Relaxed surfaces of CaBa2N4B2 (R-3m)

Miller indices refer to the conventional cell with roughly a = 11.1 Å, c = 25.6 Å. A slab's termination, or an adsorbate's site, needn't be the most stable one. Unless it was free, the lattice is the bulk crystal's, which may come from another functional.

A (10-11) slab (24 B, 24 Ba, 12 Ca and 48 N atoms), relaxed in r2SCAN+rVV10 with the first 60 atoms held:
108
Lattice="10.6571 0 0 -4.828 9.5008 0 0 0 33.8544" pbc="T T F"
N 1.555 5.584 12.268
Ba 0.501 2.962 12.414
Ca 5.829 2.962 12.414
Ba -1.913 7.713 12.414
Ba 3.415 7.713 12.414
N 10.103 0.34 12.559
N 6.606 0.554 12.702
N 8.328 3.361 12.702
B -2.041 4.422 13.471
Ca 3.301 4.513 13.537
B -4.55 9.33 13.478
B 0.963 9.318 13.471
N -1.722 5.476 14.234
N 0.167 8.555 14.234
N -3.735 8.83 14.416
Ba 3.143 1.133 14.748
Ca 0.629 6.153 14.725
Ba 6.243 6.185 14.748
N 5.053 3.439 14.791
Ba 8.515 1.314 14.879
N 1.555 3.642 14.951
N 3.287 6.465 14.951
B 0.723 2.928 15.722
B 5.868 2.938 15.732
B 3.546 7.53 15.722
N -0.092 2.192 16.49
N 3.833 8.59 16.49
N 6.663 2.451 16.694
Ba -1.913 4.443 16.927
Ba 3.415 4.443 16.927
Ca -4.327 9.194 16.927
Ba 1.001 9.194 16.927
N 0.167 6.436 17.16
N 2.997 0.297 17.365
N 6.922 6.694 17.365
B 3.284 1.357 18.132
B 0.963 5.948 18.123
B 6.108 5.958 18.132
N 3.543 2.422 18.904
N 5.275 5.245 18.904
Ba -1.685 7.572 18.975
Ba 0.588 2.701 19.106
Ca 6.202 2.734 19.13
N 1.778 5.448 19.063
Ba 3.687 7.753 19.106
N 10.565 0.056 19.438
N 6.663 0.331 19.62
N 8.553 3.411 19.62
Ca 3.529 4.373 20.317
B -1.785 4.465 20.384
B -4.105 9.057 20.377
B 1.04 9.07 20.384
N -1.497 5.526 21.152
N 0.225 8.332 21.152
N -3.273 8.547 21.295
Ba 3.415 1.174 21.441
Ba 8.744 1.174 21.441
Ca 1.001 5.924 21.441
Ba 6.33 5.924 21.441
N 5.275 3.302 21.586
Ba 5.811 6.66 7.967
N 6.373 4.329 8.25
Ca 1.104 6.003 8.456
N 3.296 6.573 8.604
N 1.185 3.854 8.702
B 6.341 3.279 9.064
B 0.365 2.972 9.27
B 3.365 7.757 9.253
Ba 3.624 4.073 9.854
N 3.51 8.883 9.938
N -0.481 2.214 9.981
N 6.33 2.438 10.104
Ba -2.115 4.677 10.11
Ba 0.588 9.471 10.144
N -0.034 6.693 10.395
Ca -4.482 9.448 10.396
N 6.664 6.987 10.515
N 2.709 0.357 10.785
Ca 8.317 1.413 11.139
B 0.77 6.125 11.329
B 5.904 6.171 11.277
B 3.035 1.446 11.479
N 5.148 5.386 12.064
N 3.363 2.538 12.183
N 1.833 3.592 21.718
N 3.483 6.357 21.83
B 0.969 2.795 22.356
B 6.18 2.817 22.456
Ca -1.48 7.443 22.589
B 3.791 7.435 22.572
N 0.114 1.971 22.947
N 7.113 2.302 23.261
N 4.138 8.519 23.285
Ca -4.25 9.216 23.438
Ba -1.542 4.039 23.756
Ba 1.347 9.315 23.796
Ba 3.383 4.478 23.931
N 0.226 6.194 23.879
N -3.067 6.37 24.003
N 3.471 0.041 24.065
B 6.449 6.002 24.622
B 1.078 6.638 24.826
B 2.48 0.158 24.98
N 5.296 5.694 25.206
N 1.845 7.285 25.701
N -3.385 9.299 25.738
Ba -1.628 7.311 26.006
Ba 4.36 7.903 25.954

A (01-12) slab (24 B, 24 Ba, 12 Ca and 48 N atoms), relaxed in r2SCAN+rVV10 with the first 46 atoms held:
108
Lattice="10.6571 0 0 0 11.1465 0 0 0 31.1888" pbc="T T F"
N 2.498 0 12.239
N 7.825 5.573 12.493
B 2.787 0 13.549
N 9.881 1.646 13.528
N 4.736 3.753 13.515
N 4.736 7.394 13.515
N 9.881 9.5 13.528
Ca 8.129 0 13.662
B 0.039 2.701 13.674
B 5.551 2.699 13.66
B 0.039 8.445 13.674
B 5.551 8.447 13.66
N 6.383 1.656 13.786
N 0.834 3.767 13.844
B 8.112 5.573 13.802
N 0.834 7.38 13.844
N 6.383 9.491 13.786
N 3.106 0 14.851
N 8.371 5.573 15.117
Ca 0.372 5.573 15.502
Ba 5.416 5.573 15.462
Ba 2.915 2.787 15.594
Ba 8.243 2.787 15.594
Ba 2.915 8.36 15.594
Ba 8.243 8.36 15.594
Ba 0.414 0 15.727
Ca 5.457 0 15.687
N 8.115 0 16.072
N 2.723 5.573 16.338
N 4.995 1.807 17.345
N 4.995 9.34 17.345
B 8.374 0 17.387
N 10.103 3.917 17.403
N 10.103 7.229 17.403
B 0.278 2.874 17.528
B 5.791 2.872 17.514
Ca 8.357 5.573 17.527
B 0.278 8.273 17.528
B 5.791 8.274 17.514
B 3.043 5.573 17.64
N 1.093 1.821 17.674
N 6.606 3.927 17.661
N 6.606 7.219 17.661
N 1.093 9.326 17.674
N 8.661 0 18.696
N 3.331 5.573 18.95
Ba 7.81 2.53 7.869
Ba 2.221 8.665 7.892
N 2.256 6.134 8.3
Ba 5.057 5.656 8.432
Ca 10.63 5.609 8.534
N 7.847 0.363 8.67
N 9.729 3.697 9.319
N 3.994 9.423 9.513
N 6.107 3.719 9.642
B 2.507 5.858 9.603
B 10.601 2.732 9.727
B 5.163 2.748 9.783
B 4.885 8.452 9.769
Ca 2.485 0.27 9.9
N 10.08 7.316 9.897
B 0.101 8.474 9.896
N 0.886 9.555 9.902
B 8.07 0.136 9.955
N 4.25 1.813 9.976
N 5.664 7.428 10.147
N 0.741 1.813 10.243
N 2.888 5.613 10.853
N 8.18 11.106 11.289
Ba 7.957 8.268 11.366
Ba 8 2.925 11.563
Ba 5.389 11.108 11.577
Ca 10.633 0.043 11.727
Ba 2.676 3.05 11.792
Ba 2.671 8.268 11.837
Ca 5.325 5.676 11.94
Ba 10.64 5.593 12.034
Ba 5.846 0.02 19.155
Ca 0.505 0.103 19.249
Ba 3.159 2.694 19.351
Ba 3.153 8.623 19.397
Ca 5.853 5.617 19.462
Ba 0.44 5.535 19.612
Ba 8.486 8.498 19.626
Ba 8.529 2.695 19.823
N 8.307 5.532 19.9
N 2.941 0.04 20.336
N 5.088 7.387 20.946
N 0.165 1.854 21.042
B 8.417 5.709 21.234
N 1.579 7.386 21.213
N 6.406 1.743 21.292
B 5.729 2.9 21.292
N 4.943 3.982 21.287
Ca 3.344 5.843 21.289
B 0.944 2.879 21.42
B 0.666 8.322 21.406
B 5.885 8.305 21.462
N 10.38 9.292 21.546
B 3.323 0.285 21.585
N 1.835 3.85 21.676
N 6.758 9.271 21.869
N 8.64 5.936 22.519
Ca 5.857 0.036 22.654
Ba 0.773 0.083 22.757
N 3.573 0.561 22.889
Ba 3.608 3.092 23.297
Ba 8.677 8.104 23.32

A (10-11) slab (24 B, 24 Ba, 12 Ca and 48 N atoms), relaxed in r2SCAN+rVV10 with the first 57 atoms held:
108
Lattice="10.6571 0 0 -4.828 9.5008 0 0 0 33.6501" pbc="T T F"
N -0.777 2.408 12.358
N 3.331 9.102 12.358
N 6.383 2.622 12.501
Ca 0 0 12.647
Ba 5.329 0 12.647
Ba -2.414 4.75 12.647
Ba 2.915 4.75 12.647
N -0.554 6.878 12.792
N 2.498 0.399 12.935
N 6.606 7.093 12.935
B 2.787 1.459 13.704
B 0.278 6.368 13.711
B 5.791 6.355 13.704
Ca 8.129 1.551 13.77
N 3.106 2.514 14.467
N 4.995 5.593 14.467
N 1.093 5.868 14.649
N 9.881 0.476 15.025
Ba 0.414 3.223 14.981
Ca 5.457 3.191 14.958
Ba 3.143 7.672 14.981
Ba -2.142 7.853 15.112
N 6.383 0.68 15.184
N 8.115 3.502 15.184
B -2.283 4.568 15.955
B -4.789 9.477 15.965
B 0.723 9.467 15.955
N -1.996 5.627 16.723
N -0.092 8.731 16.723
N -3.994 8.989 16.927
Ba 2.915 1.481 17.16
Ba 8.243 1.481 17.16
Ca 0.501 6.231 17.16
Ba 5.829 6.231 17.16
N 4.995 3.474 17.394
N 1.093 3.732 17.598
N 2.997 6.836 17.598
B 0.278 2.996 18.366
B 5.791 2.986 18.356
B 3.284 7.895 18.366
N -0.554 2.283 19.137
N 3.543 8.96 19.137
Ba 3.143 4.61 19.209
N 6.606 2.486 19.296
Ba -2.142 4.791 19.34
Ba 0.588 9.24 19.34
Ca -4.455 9.272 19.363
N -0.092 6.595 19.672
N 2.723 0.449 19.853
N 6.663 6.87 19.853
Ca 8.357 1.411 20.551
B 3.043 1.503 20.617
B 0.723 6.095 20.61
B 5.868 6.108 20.617
N 3.331 2.564 21.385
N 5.053 5.37 21.385
N 1.555 5.584 21.529
Ba -0.045 3.844 8.005
Ba -1.716 7.592 7.97
Ba 2.382 7.8 8.005
N 0.363 6.316 8.066
N 10.009 0.398 8.243
Ca 5.775 2.995 8.625
N 6.051 0.719 8.723
N 7.929 3.781 8.723
B -4.715 9.432 9.223
B 5.107 0.077 9.418
B 8.074 4.913 9.418
Ba 8.404 1.382 10.131
N -2.414 6.049 10.107
N -0.657 8.913 10.107
Ba 2.478 1.676 10.431
Ba 5.457 6.533 10.431
N -4.071 9.036 10.353
Ca 0.345 6.327 10.461
N 4.733 3.635 10.627
N 0.756 3.896 10.731
N 2.699 7.062 10.731
Ca -2.305 7.953 11.534
B 5.568 3.123 11.567
B -0.005 3.153 11.554
B 3.016 8.077 11.554
Ba -1.942 7.73 21.583
Ca 5.869 2.938 21.726
N 10.093 0.346 21.797
Ba 0.504 2.93 21.756
Ba 3.445 7.724 21.756
N 6.584 0.5 21.866
N 8.367 3.404 21.866
B -2.082 4.485 22.638
B -4.481 9.288 22.607
B 0.887 9.325 22.638
Ca 3.34 4.489 22.905
N -1.818 5.606 23.316
N 0.007 8.582 23.316
N -3.568 8.728 23.4
Ca 0.539 6.208 23.728
N 5.147 3.381 24.06
N 1.387 3.971 24.13
N 2.917 6.466 24.13
Ba 3.153 1.016 24.371
Ba 6.352 6.23 24.371
Ba 8.864 1.1 24.635
B 6.087 2.804 24.734
B 0.949 2.997 24.934
B 3.587 7.297 24.934
N 0.599 1.826 25.442
N 4.473 8.14 25.442

A (10-11) slab (24 B, 24 Ba, 12 Ca and 48 N atoms), relaxed in r2SCAN+rVV10 with the first 57 atoms held:
108
Lattice="10.6571 0 0 -4.828 9.5008 0 0 0 33.6501" pbc="T T F"
N -0.777 2.408 12.358
N 3.331 9.102 12.358
N 6.383 2.622 12.501
Ca 0 0 12.647
Ba 5.329 0 12.647
Ba -2.414 4.75 12.647
Ba 2.915 4.75 12.647
N -0.554 6.878 12.792
N 2.498 0.399 12.935
N 6.606 7.093 12.935
B 2.787 1.459 13.704
B 0.278 6.368 13.711
B 5.791 6.355 13.704
Ca 8.129 1.551 13.77
N 3.106 2.514 14.467
N 4.995 5.593 14.467
N 1.093 5.868 14.649
N 9.881 0.476 15.025
Ba 0.414 3.223 14.981
Ca 5.457 3.191 14.958
Ba 3.143 7.672 14.981
Ba -2.142 7.853 15.112
N 6.383 0.68 15.184
N 8.115 3.502 15.184
B -2.283 4.568 15.955
B -4.789 9.477 15.965
B 0.723 9.467 15.955
N -1.996 5.627 16.723
N -0.092 8.731 16.723
N -3.994 8.989 16.927
Ba 2.915 1.481 17.16
Ba 8.243 1.481 17.16
Ca 0.501 6.231 17.16
Ba 5.829 6.231 17.16
N 4.995 3.474 17.394
N 1.093 3.732 17.598
N 2.997 6.836 17.598
B 0.278 2.996 18.366
B 5.791 2.986 18.356
B 3.284 7.895 18.366
N -0.554 2.283 19.137
N 3.543 8.96 19.137
Ba 3.143 4.61 19.209
N 6.606 2.486 19.296
Ba -2.142 4.791 19.34
Ba 0.588 9.24 19.34
Ca -4.455 9.272 19.363
N -0.092 6.595 19.672
N 2.723 0.449 19.853
N 6.663 6.87 19.853
Ca 8.357 1.411 20.551
B 3.043 1.503 20.617
B 0.723 6.095 20.61
B 5.868 6.108 20.617
N 3.331 2.564 21.385
N 5.053 5.37 21.385
N 1.555 5.584 21.529
Ba -0.043 3.848 8.003
Ba -1.721 7.595 7.973
Ba 2.38 7.796 8.003
N 0.358 6.319 8.066
N 10.013 0.395 8.239
Ca 5.774 2.996 8.624
N 6.053 0.719 8.727
N 7.93 3.779 8.727
B -4.713 9.431 9.222
B 5.108 0.076 9.421
B 8.075 4.913 9.421
Ba 8.407 1.38 10.128
N -2.415 6.05 10.108
N -0.658 8.913 10.108
Ba 2.478 1.678 10.426
Ba 5.456 6.532 10.426
N -4.071 9.036 10.354
Ca 0.343 6.328 10.461
N 4.731 3.636 10.629
N 0.756 3.897 10.732
N 2.698 7.061 10.732
Ca -2.306 7.954 11.535
B 5.567 3.123 11.568
B -0.005 3.154 11.554
B 3.015 8.077 11.554
Ba -1.941 7.73 21.584
Ca 5.865 2.94 21.718
N 10.091 0.347 21.808
Ba 0.504 2.931 21.751
Ba 3.444 7.724 21.751
N 6.571 0.501 21.855
N 8.36 3.416 21.855
B -2.08 4.489 22.634
B -4.479 9.286 22.611
B 0.885 9.322 22.634
Ca 3.337 4.491 22.918
N -1.807 5.607 23.313
N 0.012 8.572 23.313
N -3.564 8.726 23.403
Ca 0.554 6.199 23.735
N 5.157 3.375 24.061
N 1.371 3.952 24.124
N 2.927 6.488 24.124
Ba 3.162 1.007 24.379
Ba 6.364 6.225 24.379
Ba 8.928 1.061 24.691
B 6.107 2.792 24.718
B 0.959 2.968 24.926
B 3.617 7.301 24.926
N 0.646 1.799 25.467
N 4.518 8.11 25.467

A (10-14) slab (24 B, 24 Ba, 12 Ca and 48 N atoms), relaxed in r2SCAN+rVV10 with the first 46 atoms held:
108
Lattice="11.1465 0 0 0 15.4214 0 0 0 24.935" pbc="T T F"
N 0 2.607 11.24
N 5.573 6.712 11.281
N 0 10.579 11.32
N 5.573 14.169 11.263
B 0 1.287 11.474
Ba 2.787 3.336 11.479
Ba 8.36 3.336 11.479
B 5.573 5.386 11.484
Ba 2.61 7.079 11.493
Ba 8.537 7.079 11.493
Ca 5.573 9.112 11.467
B 0 9.25 11.493
Ba 2.787 11.047 11.479
Ba 8.36 11.047 11.479
B 5.573 12.845 11.464
Ca 0 12.983 11.49
Ba 2.963 15.015 11.464
Ba 8.183 15.015 11.464
N 5.573 11.515 11.637
N 5.573 4.066 11.718
N 0 7.925 11.694
N 0 15.383 11.676
N 3.917 9.121 13.217
N 7.229 9.121 13.217
N 1.646 13.003 13.247
N 9.5 13.003 13.247
N 3.767 1.454 13.441
N 7.38 1.454 13.441
N 1.821 5.293 13.431
N 9.326 5.293 13.431
Ca 5.573 3.079 14.009
Ba 0 3.306 13.983
B 2.874 8.942 14.04
B 8.273 8.942 14.04
Ca 0 7.019 14.137
Ba 5.573 7.019 14.137
B 2.701 12.804 14.051
B 8.445 12.804 14.051
Ca 0 14.729 14.137
Ba 5.573 14.729 14.137
B 2.701 1.234 14.224
B 8.445 1.234 14.224
B 2.874 5.095 14.235
B 8.273 5.095 14.235
Ba 0 10.731 14.292
Ca 5.573 10.959 14.265
N 1.582 1.751 8.508
N 9.564 1.751 8.508
N 4.001 5.506 8.534
N 7.146 5.506 8.534
Ba 5.573 11.219 8.451
Ba 0 15.117 8.49
Ba 0 7.249 8.613
N 3.952 13.248 8.623
N 7.195 13.248 8.623
Ba 5.573 3.399 8.67
N 1.598 9.342 8.686
N 9.548 9.342 8.686
Ca 5.573 7.166 8.939
B 2.792 1.523 8.99
B 8.355 1.523 8.99
B 2.787 5.321 9.023
B 8.36 5.321 9.023
Ca 0 11 8.958
Ca 5.573 14.944 9.035
Ca 0 3.437 9.069
B 2.834 9.181 9.119
B 8.312 9.181 9.119
B 2.733 13.082 9.101
B 8.413 13.082 9.101
N 3.947 1.34 9.66
N 7.2 1.34 9.66
N 1.633 5.186 9.704
N 9.513 5.186 9.704
N 4.015 9.074 9.76
N 7.132 9.074 9.76
N 1.571 12.96 9.779
N 9.576 12.96 9.779
N 3.7 12.574 14.948
N 7.447 12.574 14.948
N 1.897 8.755 14.968
N 9.25 8.755 14.968
N 1.726 1.015 15.153
N 9.421 1.015 15.153
N 3.832 4.945 15.195
N 7.314 4.945 15.195
N 0 6.042 16.446
N 5.573 9.961 16.493
N 5.573 2.671 16.632
Ba 2.906 10.667 16.617
Ba 8.241 10.667 16.617
Ca 0 1.07 16.732
B 5.573 1.323 16.745
Ba 2.864 2.952 16.708
Ba 8.283 2.952 16.708
B 0 4.729 16.732
Ba 2.482 6.91 16.691
Ba 8.664 6.91 16.691
N 0 14.21 16.666
Ba 2.907 14.429 16.691
Ba 8.24 14.429 16.691
Ca 5.573 5.018 16.763
B 5.573 8.649 16.791
N 0 11.525 16.841
B 0 12.859 16.801
N 5.573 15.409 16.766
N 0 3.394 16.866
N 5.573 7.312 16.946

A (0001) slab (24 B, 24 Ba, 12 Ca and 48 N atoms), relaxed in r2SCAN+rVV10 with the first 58 atoms held:
108
Lattice="11.1465 0 0 -5.5732 9.6531 0 0 0 32.7894" pbc="T T F"
Ba 0 3.218 12.147
Ca 5.573 3.218 12.147
Ba -2.787 8.044 12.147
Ba 2.787 8.044 12.147
N 1.656 0.956 12.538
N 9.491 0.956 12.538
N 5.573 7.741 12.538
B 2.699 1.559 13.125
B 8.447 1.559 13.125
B 5.573 6.536 13.125
Ca 0 6.435 13.223
N 3.753 2.167 13.687
N 7.394 2.167 13.687
N 5.573 5.32 13.687
Ba 5.573 0.204 14.321
Ba 2.963 4.725 14.321
Ba 8.183 4.725 14.321
Ca 0 0 14.424
N 0 4.535 14.7
N -1.646 7.386 14.7
N 1.646 7.386 14.7
B 0 3.316 15.262
B -2.701 7.995 15.262
B 2.701 7.995 15.262
N 0 2.086 15.793
N -3.767 8.61 15.793
N 3.767 8.61 15.793
Ba 2.787 1.609 16.395
Ba 8.36 1.609 16.395
Ca 0 6.435 16.395
Ba 5.573 6.435 16.395
N 5.573 1.132 16.996
N 3.767 4.261 16.996
N 7.38 4.261 16.996
B -2.701 4.876 17.528
B 2.701 4.876 17.528
B 0 9.555 17.528
N -1.646 5.485 18.089
N 1.646 5.485 18.089
N 0 8.336 18.089
Ca 5.573 3.218 18.365
Ba 0 3.014 18.468
Ba -2.963 8.146 18.468
Ba 2.963 8.146 18.468
N 1.821 1.051 19.102
N 9.326 1.051 19.102
N 5.573 7.551 19.102
Ca 0 6.435 19.566
B 2.874 1.659 19.664
B 8.273 1.659 19.664
B 5.573 6.335 19.664
N 3.917 2.262 20.252
N 7.229 2.262 20.252
N 5.573 5.13 20.252
Ca 0 0 20.642
Ba 5.573 0 20.642
Ba -2.787 4.827 20.642
Ba 2.787 4.827 20.642
Ca 0 0 7.993
B 0 3.014 9.182
N 0 4.313 9.218
N -1.838 7.496 9.218
N 1.838 7.496 9.218
B -2.963 8.146 9.182
B 2.963 8.146 9.182
N 0 1.687 9.407
N -4.112 8.809 9.407
N 4.112 8.809 9.407
Ba 3.084 1.781 9.965
Ba 8.062 1.781 9.965
Ba 5.573 6.092 9.965
Ca 0 6.435 9.995
N 5.573 1.196 10.742
N 3.823 4.228 10.742
N 7.324 4.228 10.742
Ca 0 0 11.093
B -2.752 4.847 11.264
B 2.752 4.847 11.264
B 0 9.613 11.264
N -1.751 5.424 11.951
N 1.751 5.424 11.951
N 0 8.458 11.951
N 0 4.506 21.086
N -1.671 7.4 21.086
N 1.671 7.4 21.086
B 0 3.353 21.766
B -2.669 7.976 21.766
B 2.669 7.976 21.766
Ca 5.573 3.218 21.881
N 0 2.201 22.468
N -3.667 8.553 22.468
N 3.667 8.553 22.468
Ca 0 6.435 22.731
Ba 2.696 1.557 22.774
Ba 8.45 1.557 22.774
Ba 5.573 6.54 22.774
N 5.573 1.139 23.093
N 3.773 4.257 23.093
N 7.374 4.257 23.093
B -2.769 4.837 23.742
B 2.769 4.837 23.742
B 0 9.633 23.742
N -1.696 5.456 24.286
N 1.696 5.456 24.286
N 0 8.394 24.286
Ba 0 3.652 24.948
Ba -2.411 7.827 24.948
Ba 2.411 7.827 24.948
